Relaxed surfaces of BeGaBO4 (I-4)

Miller indices refer to the conventional cell with roughly a = 4.2 Å, c = 6.9 Å. A slab's termination, or an adsorbate's site, needn't be the most stable one. Unless it was free, the lattice is the bulk crystal's, which may come from another functional.

A (103) slab (6 B, 6 Be, 6 Ga and 24 O atoms), relaxed in r2SCAN with the first 16 atoms held:
42
Lattice="4.2078 0 0 -2.1039 7.197 0 0 0 25.7999" pbc="T T F"
O 3.041 0.726 10.742
O 2.865 3.737 11.014
Ga 0 4.985 11.341
O -0.937 6.589 11.473
B 2.104 0.464 11.847
O 1.343 1.69 12.135
Be 2.104 3.14 12.352
O 0.937 4.233 12.764
O 2.865 0.047 13.036
Ga 0 1.295 13.363
O 3.271 2.899 13.495
B 0 3.971 13.868
O -0.761 5.197 14.157
Be 0 6.647 14.374
O 0.937 0.543 14.786
O 0.761 3.554 15.057
O 0.611 3.952 6.936
O 1.719 6.819 7.045
Ga 1.882 5.056 7.369
B -0.102 0.551 7.968
O 3.42 1.77 8.068
Be -0.021 3.338 8.207
O -1.198 4.396 8.703
O 0.799 0.264 9.003
Ga 2.092 1.561 9.414
O 1.126 3.106 9.462
B 2.097 4.164 9.834
O 1.342 5.407 10.083
Be 2.11 6.828 10.394
Ga 2.108 4.818 15.392
O 1.162 6.397 15.492
B -0.016 0.297 15.923
O 3.417 1.5 16.172
Be -0.033 2.9 16.426
O 3.022 4.005 16.79
O -1.368 7.044 17.074
Ga 2.078 1.085 17.574
O 1.168 2.75 17.595
B 1.946 3.926 17.742
Be 1.831 6.494 18.32
O 1.607 4.977 18.433
O 3.026 0.356 18.842

A (110) slab (8 B, 8 Be, 8 Ga and 32 O atoms), relaxed in r2SCAN:
56
Lattice="5.9507 0 0 0 6.9164 0 0 0 25.8415" pbc="T T F"
O 1.302 5.034 6.337
Be 0.043 5.371 7.023
O 4.558 4.729 7.177
Ga 2.707 4.709 7.288
O 2.656 3.079 8.412
O 5.739 6.273 8.36
B 4.591 5.411 8.536
O 3.27 5.985 8.675
B 1.6 2.244 8.773
O 0.313 2.598 8.77
O 1.84 1.048 9.435
O 4.745 4.523 9.684
Ga 0.082 0.476 9.803
Be 3.08 0.147 9.877
Be 0.058 3.622 9.973
Ga 3.086 3.909 10.109
O 4.344 1.114 10.231
O 1.363 4.575 10.263
O 5.686 2.755 11.349
O 2.721 6.235 11.289
B 4.456 1.95 11.446
B 1.451 5.477 11.409
O 0.335 6.409 11.461
O 3.269 2.826 11.595
O 4.568 1.117 12.645
O 1.568 4.639 12.64
Ga 2.967 0.215 12.902
Be 0.015 0.272 12.861
Ga 0.008 3.673 12.939
Be 2.96 3.73 12.98
O 1.407 1.181 13.202
O 4.358 4.576 13.196
O 5.657 6.284 14.246
B 1.525 2.018 14.432
O 2.641 2.951 14.381
B 4.47 5.409 14.396
O 3.241 6.213 14.493
O 0.255 2.777 14.552
O 1.612 1.117 15.579
O 4.582 4.573 15.611
Ga 5.84 0.451 15.732
Be 2.917 0.164 15.869
Be 5.846 3.605 15.964
Ga 2.894 3.935 16.039
O 4.181 1.065 16.157
O 1.135 4.506 16.407
B 1.376 5.703 17.069
O 2.662 6.056 17.072
O 5.657 2.527 17.167
B 4.335 1.953 17.306
O 0.319 6.537 17.43
O 3.187 2.815 17.482
Ga 0.268 1.251 18.553
O 4.368 1.271 18.664
Be 2.933 1.913 18.818
O 1.673 1.576 19.504

A (101) slab (4 B, 4 Be, 4 Ga and 16 O atoms), relaxed in r2SCAN with the first 12 atoms held:
28
Lattice="4.2078 0 0 -2.1039 4.0479 0 0 0 27.0504" pbc="T T F"
Be 2.104 1.861 10.754
O 1.343 0.497 11.29
B 0 3.338 11.652
O -0.937 2.223 11.864
Ga 0 0.767 12.551
O 0.761 3.571 12.891
O 0.937 0.827 14.16
Be 0 3.722 14.349
O -0.761 2.358 14.885
B 0 1.151 15.247
O 3.271 0.036 15.459
Ga 2.104 2.628 16.146
O 3.375 1.288 7.148
Be 0.013 0.078 7.454
O 1.511 2.698 7.717
B 2.293 1.475 8.013
O 1.384 0.307 8.148
Ga 0.07 2.823 8.866
O 2.898 1.704 9.391
O 0.935 3.006 10.579
O 0.755 1.389 16.526
O -1.174 2.694 17.788
Be -0.014 1.558 17.933
O 3.488 0.179 18.573
B 2.128 2.966 18.931
O 1.145 1.896 19.082
Ga 1.947 0.304 19.502
O -1.302 3.146 20.132

A (121) slab (12 B, 12 Be, 12 Ga and 48 O atoms), relaxed in r2SCAN with the first 32 atoms held:
84
Lattice="7.4982 0 0 -1.5328 8.9943 0 0 0 24.6401" pbc="T T F"
Ga 1.181 0.201 10.407
Ga 0.414 4.698 10.407
O 3.497 4.127 10.602
O 2.731 8.624 10.602
B 3.749 0.984 10.861
B 2.983 5.481 10.861
Be 6.318 1.767 11.315
Be 5.551 6.264 11.315
O 7.104 0.318 11.395
O 6.338 4.815 11.395
O 2.457 0.911 11.563
O 1.691 5.408 11.563
O 4.713 1.714 11.701
O 3.947 6.211 11.701
Ga 3.956 3.333 12.223
Ga 3.19 7.831 12.223
O -0.459 2.762 12.417
O -1.225 7.259 12.417
B 6.525 4.117 12.677
B 5.758 8.614 12.677
Be 2.361 0.402 13.131
Be 1.595 4.9 13.131
O 2.382 3.45 13.211
O 1.615 7.947 13.211
O 5.233 4.043 13.378
O 4.467 8.54 13.378
O 0.757 0.349 13.516
O -0.01 4.846 13.516
Ga 0 1.969 14.039
Ga -0.766 6.466 14.039
O 3.083 1.397 14.233
O 2.317 5.895 14.233
O 4.728 2.381 7.031
O 3.962 6.878 7.031
O 6.18 0.143 7.467
B 4.464 3.617 7.46
O 5.414 4.64 7.467
B 3.698 8.114 7.46
O -0.033 2.991 7.738
O -0.799 7.488 7.738
Be -0.6 4.394 7.794
Be -1.367 8.891 7.794
O 3.324 3.989 8.126
O 2.557 8.486 8.126
Ga 5.021 1.311 8.492
Ga 4.254 5.808 8.492
O 0.776 0.959 8.771
O 0.01 5.456 8.771
B -0.594 6.8 8.95
B 0.173 2.303 8.95
Be 2.815 3.161 9.44
Be 2.048 7.658 9.44
O 3.541 1.702 9.603
O 2.774 6.199 9.603
O 6.372 2.124 9.692
O 5.605 6.62 9.692
O 1.155 3.093 9.797
O 0.388 7.59 9.797
B 2.588 2.767 14.479
B 1.824 7.255 14.484
Be 5.115 3.509 14.934
Be 4.38 8.029 14.936
O 5.975 2.101 15.085
O 5.211 6.584 15.051
O 1.221 2.771 15.168
O 0.517 7.149 15.188
O 3.521 3.505 15.358
O 2.775 7.968 15.363
Ga 2.824 5.156 15.885
Ga 3.439 0.594 15.988
O 5.957 4.477 15.976
O 6.682 0.002 16.187
B 5.439 5.804 16.311
B 5.997 1.407 16.412
Ga 0.099 3.68 16.46
Be 0.302 6.515 16.604
Be 0.566 0.757 16.806
O 1.168 5.164 16.817
O 1.945 0.306 16.921
O 4.764 1.313 17.002
O 4.132 5.852 16.996
O -0.34 2.033 17.201
O 6.367 6.52 17.199
Ga 4.825 7.631 17.77

A (121) slab (24 B, 24 Be, 24 Ga and 96 O atoms), relaxed in r2SCAN with the first 64 atoms held:
168
Lattice="7.4982 0 0 -3.0656 17.9887 0 0 0 24.8347" pbc="T T F"
Ga 3.956 3.333 10.602
Ga 3.19 7.831 10.602
Ga 2.423 12.328 10.602
Ga 1.657 16.825 10.602
O -0.459 2.762 10.796
O -1.225 7.259 10.796
O -1.992 11.757 10.796
O -2.758 16.254 10.796
B 6.525 4.117 11.056
B 5.758 8.614 11.056
B 4.992 13.111 11.056
B 4.225 17.608 11.056
Be 2.361 0.402 11.509
Be 1.595 4.9 11.509
Be 0.829 9.397 11.509
Be 0.062 13.894 11.509
O 2.382 3.45 11.589
O 1.615 7.947 11.589
O 0.849 12.444 11.589
O 0.082 16.942 11.589
O 5.233 4.043 11.757
O 4.467 8.54 11.757
O 3.7 13.037 11.757
O 2.934 17.534 11.757
O 0.757 0.349 11.895
O -0.01 4.846 11.895
O -0.776 9.343 11.895
O -1.542 13.84 11.895
Ga 0 1.969 12.417
Ga -0.766 6.466 12.417
Ga -1.533 10.963 12.417
Ga -2.299 15.46 12.417
O 3.083 1.397 12.612
O 2.317 5.895 12.612
O 1.55 10.392 12.612
O 0.784 14.889 12.612
B 2.568 2.752 12.871
B 1.802 7.249 12.871
B 1.036 11.746 12.871
B 0.269 16.243 12.871
Be 5.137 3.535 13.325
Be 4.37 8.032 13.325
Be 3.604 12.529 13.325
Be 2.838 17.026 13.325
O 5.924 2.085 13.405
O 5.157 6.582 13.405
O 4.391 11.079 13.405
O 3.624 15.577 13.405
O 1.277 2.678 13.573
O 0.51 7.175 13.573
O -0.256 11.672 13.573
O -1.022 16.169 13.573
O 3.532 3.481 13.711
O 2.766 7.978 13.711
O 1.999 12.475 13.711
O 1.233 16.973 13.711
Ga 3.542 0.604 14.233
Ga 2.776 5.101 14.233
Ga 2.009 9.598 14.233
Ga 1.243 14.095 14.233
O 6.625 0.032 14.428
O 5.859 4.53 14.428
O 5.092 9.027 14.428
O 4.326 13.524 14.428
O 0.725 1 7.181
O 0.02 5.517 7.219
O -0.847 9.978 7.203
O -1.709 14.471 7.217
Ga 2.927 14.627 7.246
B 0.489 2.264 7.586
O 1.459 3.267 7.6
B -1.079 11.202 7.62
O -0.111 12.248 7.62
B -0.245 6.752 7.653
O 0.701 7.78 7.653
B -2.063 15.633 7.756
O 3.477 1.588 7.913
O 2.749 6.126 7.924
O 1.977 10.61 7.905
O 1.204 15.157 7.903
Be 2.947 3.003 7.958
Be 2.183 7.534 7.993
Be 1.351 11.941 7.963
Be 0.438 16.511 8.127
O -1.141 16.621 8.074
O 4.106 15.812 8.189
O 6.878 2.64 8.305
O 6.115 7.123 8.322
O 5.301 11.636 8.314
Ga 0.304 4.439 8.68
Ga -0.474 8.941 8.673
Ga -1.303 13.358 8.655
Ga 1.179 0.251 8.76
O 3.544 4.072 8.949
O 2.028 13.135 8.869
O 2.794 8.6 8.965
O 1.192 17.554 8.966
B 3.767 1.001 9.133
B 2.949 5.422 9.133
B 2.182 9.942 9.12
B 1.341 14.42 9.206
Be 6.359 1.829 9.63
Be 5.601 6.292 9.639
Be 4.805 10.775 9.654
O 7.102 0.309 9.764
O 6.319 4.832 9.79
O 5.547 9.339 9.795
O 4.753 13.835 9.805
O 0.07 14.223 9.84
Be 3.97 15.242 9.799
O 2.468 0.862 9.948
O 1.65 5.244 9.868
O 0.88 9.771 9.873
O 4.742 1.728 9.975
O 3.929 6.222 9.972
O 3.159 10.75 9.989
O 2.317 15.159 10.068
B 6.122 1.388 14.655
B 5.384 5.874 14.689
B 4.614 10.397 14.686
B 3.877 14.91 14.69
Be 1.151 2.174 15.108
O 2.005 0.813 15.218
Be 0.43 6.753 15.218
Be -0.348 11.268 15.164
Be -1.117 15.783 15.194
O 4.817 1.311 15.3
O 1.339 5.427 15.33
O 0.56 9.961 15.335
O -0.217 14.404 15.301
O 4.077 5.746 15.374
O 3.262 10.356 15.374
O 2.535 14.818 15.443
O 7.073 2.076 15.515
O 6.297 6.631 15.548
O 5.561 11.154 15.528
O 4.773 15.667 15.557
O 1.837 3.226 16.068
Ga 4.919 12.788 16.129
Ga 4.119 17.405 16.143
Ga 6.35 3.673 16.179
O 1.158 7.831 16.223
Ga 5.428 8.171 16.167
O 0.576 12.33 16.169
O -0.328 16.827 16.227
B 1.355 4.567 16.53
B 2.165 0.268 16.594
B 0.467 9.077 16.582
Ga 2.074 11.239 16.637
B -0.084 13.636 16.584
Be 2.351 13.887 16.747
Be 3.47 6.107 16.76
Ga 1.219 16.197 16.848
Be 4.73 1.111 16.875
O 3.788 7.645 17.035
Be 2.407 8.34 17.025
O 3.235 12.674 16.996
O -0.805 9.028 17.117
O 2.448 17.502 17.079
O 0.93 0.104 17.223
Ga 3.233 3.056 17.204
O 0.105 4.519 17.158
O -1.317 13.495 17.196
O 3.193 1.066 17.338
O 5.033 2.833 17.256
O 2.616 4.934 17.407
O 1.044 14.421 17.4
O 1.64 9.673 17.49

A (121) slab (24 B, 24 Be, 24 Ga and 96 O atoms), relaxed in r2SCAN with the first 64 atoms held:
168
Lattice="7.4982 0 0 -3.0656 17.9887 0 0 0 24.8347" pbc="T T F"
Ga 3.956 3.333 10.602
Ga 3.19 7.831 10.602
Ga 2.423 12.328 10.602
Ga 1.657 16.825 10.602
O -0.459 2.762 10.796
O -1.225 7.259 10.796
O -1.992 11.757 10.796
O -2.758 16.254 10.796
B 6.525 4.117 11.056
B 5.758 8.614 11.056
B 4.992 13.111 11.056
B 4.225 17.608 11.056
Be 2.361 0.402 11.509
Be 1.595 4.9 11.509
Be 0.829 9.397 11.509
Be 0.062 13.894 11.509
O 2.382 3.45 11.589
O 1.615 7.947 11.589
O 0.849 12.444 11.589
O 0.082 16.942 11.589
O 5.233 4.043 11.757
O 4.467 8.54 11.757
O 3.7 13.037 11.757
O 2.934 17.534 11.757
O 0.757 0.349 11.895
O -0.01 4.846 11.895
O -0.776 9.343 11.895
O -1.542 13.84 11.895
Ga 0 1.969 12.417
Ga -0.766 6.466 12.417
Ga -1.533 10.963 12.417
Ga -2.299 15.46 12.417
O 3.083 1.397 12.612
O 2.317 5.895 12.612
O 1.55 10.392 12.612
O 0.784 14.889 12.612
B 2.568 2.752 12.871
B 1.802 7.249 12.871
B 1.036 11.746 12.871
B 0.269 16.243 12.871
Be 5.137 3.535 13.325
Be 4.37 8.032 13.325
Be 3.604 12.529 13.325
Be 2.838 17.026 13.325
O 5.924 2.085 13.405
O 5.157 6.582 13.405
O 4.391 11.079 13.405
O 3.624 15.577 13.405
O 1.277 2.678 13.573
O 0.51 7.175 13.573
O -0.256 11.672 13.573
O -1.022 16.169 13.573
O 3.532 3.481 13.711
O 2.766 7.978 13.711
O 1.999 12.475 13.711
O 1.233 16.973 13.711
Ga 3.542 0.604 14.233
Ga 2.776 5.101 14.233
Ga 2.009 9.598 14.233
Ga 1.243 14.095 14.233
O 6.625 0.032 14.428
O 5.859 4.53 14.428
O 5.092 9.027 14.428
O 4.326 13.524 14.428
Ga 2.9 14.831 7.068
O 0.739 1.006 7.185
O 0.012 5.516 7.217
O -0.823 9.985 7.208
O -1.68 14.486 7.221
B 0.498 2.269 7.589
O 1.464 3.274 7.599
B -1.064 11.212 7.626
O -0.103 12.256 7.623
B -0.249 6.751 7.651
O 0.699 7.777 7.653
B -2.051 15.64 7.758
O 3.486 1.598 7.914
O 2.75 6.125 7.923
O 1.979 10.616 7.914
O 1.209 15.166 7.911
Be 2.951 3.012 7.959
Be 2.181 7.53 7.992
Be 1.36 11.961 7.984
Be 0.433 16.505 8.149
O -1.133 16.633 8.083
O 4.119 15.833 8.181
O 6.885 2.641 8.305
O 6.111 7.124 8.321
O 5.311 11.633 8.315
Ga 0.305 4.444 8.679
Ga -0.474 8.938 8.677
Ga -1.295 13.371 8.657
Ga 1.174 0.245 8.767
O 2.012 13.118 8.904
O 3.547 4.075 8.951
O 2.791 8.597 8.964
O 1.193 17.561 8.968
B 3.768 1.002 9.135
B 2.951 5.425 9.133
B 2.182 9.938 9.128
B 1.362 14.411 9.204
Be 6.361 1.83 9.63
Be 5.599 6.293 9.639
Be 4.811 10.778 9.65
O 7.1 0.313 9.766
O 6.319 4.833 9.791
O 5.548 9.339 9.795
O 4.757 13.834 9.805
O 0.076 14.24 9.842
Be 3.966 15.236 9.782
O 2.468 0.869 9.946
O 1.651 5.245 9.868
O 0.88 9.767 9.875
O 4.743 1.731 9.974
O 3.929 6.223 9.974
O 3.161 10.743 9.989
O 2.327 15.165 10.068
B 6.122 1.387 14.655
B 5.383 5.875 14.689
B 4.614 10.398 14.686
B 3.877 14.91 14.689
Be 1.151 2.174 15.108
O 2.005 0.815 15.218
Be 0.43 6.755 15.217
Be -0.348 11.267 15.162
Be -1.117 15.783 15.192
O 4.817 1.311 15.3
O 1.338 5.426 15.33
O 0.559 9.96 15.335
O -0.216 14.405 15.303
O 4.076 5.746 15.374
O 3.262 10.355 15.374
O 2.535 14.819 15.444
O 7.073 2.076 15.514
O 6.297 6.63 15.549
O 5.56 11.154 15.528
O 4.773 15.667 15.557
O 1.834 3.225 16.071
Ga 4.919 12.788 16.129
Ga 4.12 17.404 16.142
Ga 6.347 3.672 16.175
O 1.159 7.83 16.222
Ga 5.428 8.173 16.167
O 0.577 12.33 16.17
O -0.328 16.828 16.227
B 1.358 4.568 16.53
B 2.165 0.268 16.594
B 0.468 9.077 16.582
Ga 2.076 11.24 16.639
B -0.084 13.636 16.585
Be 2.352 13.887 16.747
Be 3.47 6.109 16.76
Ga 1.22 16.195 16.843
Be 4.73 1.107 16.875
O 3.788 7.647 17.035
Be 2.407 8.342 17.025
O 3.235 12.674 16.997
O -0.805 9.028 17.118
O 2.447 17.502 17.077
O 0.93 0.104 17.223
Ga 3.233 3.055 17.205
O 0.105 4.519 17.157
O -1.317 13.496 17.196
O 3.194 1.066 17.338
O 5.034 2.835 17.256
O 2.616 4.935 17.406
O 1.045 14.421 17.401
O 1.639 9.673 17.49
